Relaxed surfaces of ZnTiV2O8 (C2/m)

Miller indices refer to the conventional cell with roughly a = 8.3 Å, b = 5.6 Å, c = 6.3 Å, beta = 91.5°. A slab's termination, or an adsorbate's site, needn't be the most stable one. Unless it was free, the lattice is the bulk crystal's, which may come from another functional.

A (112) slab (40 O, 5 Ti, 10 V and 5 Zn atoms), relaxed in r2SCAN:
60
Lattice="5.0121 0 0 1.1 11.3068 0 0 0 26.5945" pbc="T T F"
O 1.778 1.128 7.068
O 3.551 3.503 7.249
O 3.323 6.279 7.342
O 2.154 8.933 7.583
V 2.156 2.658 7.722
O 0.966 3.929 7.689
Zn 2.749 10.721 8
Ti 4.533 5.037 8.07
V 2.323 7.392 8.263
O 0.737 6.615 8.606
O 4.493 10.228 8.849
O 2.435 2.208 9.343
O 3.13 7.611 9.695
O 4.004 4.875 9.8
O 1.864 11.154 9.921
V 5.228 10.503 10.293
O 5.011 2.353 10.422
Zn 4.869 7.181 10.433
Ti 1.593 1.389 10.814
V 4.035 3.582 11.05
O 3.214 0.334 11.117
O 5.188 9.064 11.327
O 1.287 6.333 11.455
O 2.467 3.038 11.645
O 4.827 4.135 12.347
O 0.966 1.173 12.653
O 3.651 7.275 12.664
V 2.026 6.665 12.891
O 2.975 9.881 12.915
Zn 1.496 3.213 13.297
Ti 4.552 8.866 13.297
O 1.116 7.851 13.679
V 2.066 11.068 13.703
O 2.026 5.252 13.942
O 5.453 10.458 13.931
O 3.177 2.291 14.248
O 0.525 3.388 14.949
O 1.705 0.092 15.139
O 3.915 8.668 15.268
V 3.969 2.844 15.545
O 4.79 6.092 15.477
Ti 1.399 5.036 15.78
O 2.993 4.073 16.172
Zn 4.235 10.552 16.161
V 3.875 7.23 16.302
O 2.228 6.578 16.673
O 4 1.551 16.794
O 5.973 10.121 16.9
O 0.557 4.218 17.252
O 4.61 7.504 17.745
O 3.355 11.117 17.989
V 1.769 10.34 18.332
Ti 3.471 1.389 18.525
Zn 1.343 7.012 18.595
O 2.026 2.497 18.905
V 0.836 3.767 18.873
O 1.938 8.799 19.012
O 4.681 0.147 19.252
O 4.453 2.923 19.346
O 1.214 5.298 19.526

A (112) slab (40 O, 5 Ti, 10 V and 5 Zn atoms), relaxed in r2SCAN with the first 26 atoms held:
60
Lattice="5.0121 0 0 1.1 11.3068 0 0 0 28.4779" pbc="T T F"
Zn 4.828 3.546 11.672
Ti 2.872 9.2 11.672
V 4.296 0.133 12.007
O 4.462 8.179 12.078
O 3.755 10.844 12.313
O 5.352 5.523 12.375
O 1.473 2.739 12.484
O 5.035 0.473 13.426
O 2.256 8.996 13.536
O 3.853 3.675 13.598
O 3.146 6.341 13.832
V 2.212 3.079 13.904
Ti 4.736 5.32 14.239
Zn 2.78 10.973 14.239
O 1.314 4.299 14.645
V 2.248 7.56 14.574
O 2.204 1.643 14.942
O 5.619 6.964 14.88
O 4.437 10.166 15.052
O 2.986 7.9 15.993
O 4.12 5.116 16.103
O 1.804 11.102 16.165
O 5.01 2.46 16.4
V 5.176 10.506 16.471
Ti 1.588 1.44 16.806
Zn 4.644 7.093 16.806
O 3.623 10.134 7.164
O 3.447 2.882 8.393
O 0.873 0.601 8.461
O 2.3 5.558 8.62
V 3.251 10.661 8.603
Ti 4.673 1.734 9.197
O 3.446 0.247 9.254
V 2.438 4.006 9.305
Zn 2.946 7.176 9.362
O 0.872 3.238 9.654
O 3.115 9.166 9.695
O 4.777 6.665 9.858
O 3.228 4.22 10.739
O 4.387 1.647 11.105
O 2.02 7.467 11.203
O 1.306 10.241 11.259
V 5.377 6.952 11.363
V 4.095 3.688 17.115
O 3.154 0.398 17.219
O 2.44 3.172 17.275
O 5.085 8.992 17.373
O 1.232 6.419 17.739
O 4.695 3.974 18.62
O 1.345 1.474 18.783
O 3.588 7.401 18.824
Zn 1.514 3.464 19.116
V 2.022 6.633 19.173
O 1.014 10.392 19.224
Ti 4.799 8.906 19.281
O 2.16 5.082 19.858
V 2.309 11.285 19.875
O 3.587 10.039 20.017
O 1.013 7.758 20.085
O 0.837 0.505 21.314

A (10-1) slab (40 O, 5 Ti, 10 V and 5 Zn atoms), relaxed in r2SCAN with the first 22 atoms held:
60
Lattice="5.6175 0 0 0 10.2083 0 0 0 27.2208" pbc="T T F"
V 2.809 6.555 11.572
O 2.809 5.012 12.112
O 1.338 7.381 12.116
O 4.28 7.381 12.116
O 2.809 0.085 12.26
O 0 9.772 12.424
O 1.471 2.476 12.568
O 4.147 2.476 12.568
O 0 4.845 12.571
V 0 3.302 13.112
Ti 2.809 1.467 13.61
Zn 0 6.571 13.61
V 0 9.841 14.109
O 0 8.297 14.649
O 1.471 0.458 14.653
O 4.147 0.458 14.653
O 0 3.37 14.797
O 2.809 2.849 14.961
O 1.338 5.762 15.105
O 4.28 5.762 15.105
O 2.809 8.131 15.108
V 2.809 6.587 15.649
O 0 3.537 7.14
O 0 8.58 7.443
O 1.43 6.113 7.525
O 4.187 6.113 7.525
V 0 6.979 7.974
Ti 2.809 5.317 8.55
Zn 0 10.066 8.601
V 0 3.315 8.706
O 0 1.646 9
O 1.525 4.073 9.372
O 4.093 4.073 9.372
O 0 7.073 9.679
O 2.809 6.578 9.872
O 2.809 1.548 10.018
O 1.348 9.382 10.047
O 4.269 9.382 10.047
V 2.809 0.018 10.583
Zn 2.809 3.32 10.919
Ti 0 8.381 11.07
Ti 0 4.761 16.15
Zn 2.809 9.823 16.302
V 2.809 2.916 16.637
O 2.809 1.386 17.203
O 1.348 3.76 17.174
O 4.269 3.76 17.174
O 2.809 6.565 17.349
O 0 6.07 17.542
O 1.525 9.07 17.848
O 4.093 9.07 17.848
O 0 1.288 18.221
V 0 9.828 18.515
Zn 0 3.076 18.619
Ti 2.809 7.826 18.67
V 0 6.163 19.247
O 1.43 7.029 19.696
O 4.187 7.029 19.696
O 0 4.562 19.777
O 0 9.606 20.081

A (11-2) slab (32 O, 4 Ti, 8 V and 4 Zn atoms), relaxed in r2SCAN with the first 22 atoms held:
48
Lattice="5.0121 0 0 -1.4682 11.0999 0 0 0 24.2459" pbc="T T F"
O 2.046 8.634 10.025
O 4.488 0.1 10.296
O 0.207 2.79 10.377
V -0.752 6.09 10.4
Zn 1.864 3.848 10.815
Ti 3.636 9.398 10.815
V 4.48 1.606 11.231
O 3.521 4.906 11.253
O -0.76 7.596 11.335
O 0.214 10.162 11.605
O 2.839 2.115 11.666
O 0.366 1.383 12.64
O 2.753 9.429 12.58
O 1.34 3.948 12.911
O 2.071 6.638 12.992
V 1.112 9.938 13.015
Ti 1.956 2.146 13.43
Zn 3.728 7.696 13.43
V 1.332 5.454 13.846
O 2.572 0.344 13.95
O 0.373 8.754 13.869
O 3.546 2.91 14.221
O 1.479 4.429 6.891
O 3.327 2.012 6.996
V 1.996 2.81 7.579
O 1.199 7.259 7.773
O 1.854 10.103 7.755
O 0.862 1.624 7.909
Zn 4.292 0.611 8.05
Ti 1.793 5.588 8.27
V 1.162 8.838 8.603
O 3.463 6.215 8.887
O 2.501 3.665 8.99
O -0.431 9.222 9.121
O 0.873 5.535 9.965
O -0.293 6.009 14.281
O 1.011 2.322 15.125
O 3.091 7.879 15.256
O 2.129 5.329 15.359
V 4.43 2.706 15.643
Ti 3.799 5.956 15.976
Zn 1.3 10.933 16.196
O -0.282 9.92 16.337
O 3.738 1.441 16.49
O 4.393 4.285 16.473
V 3.596 8.735 16.667
O 2.265 9.533 17.25
O -0.899 7.115 17.354
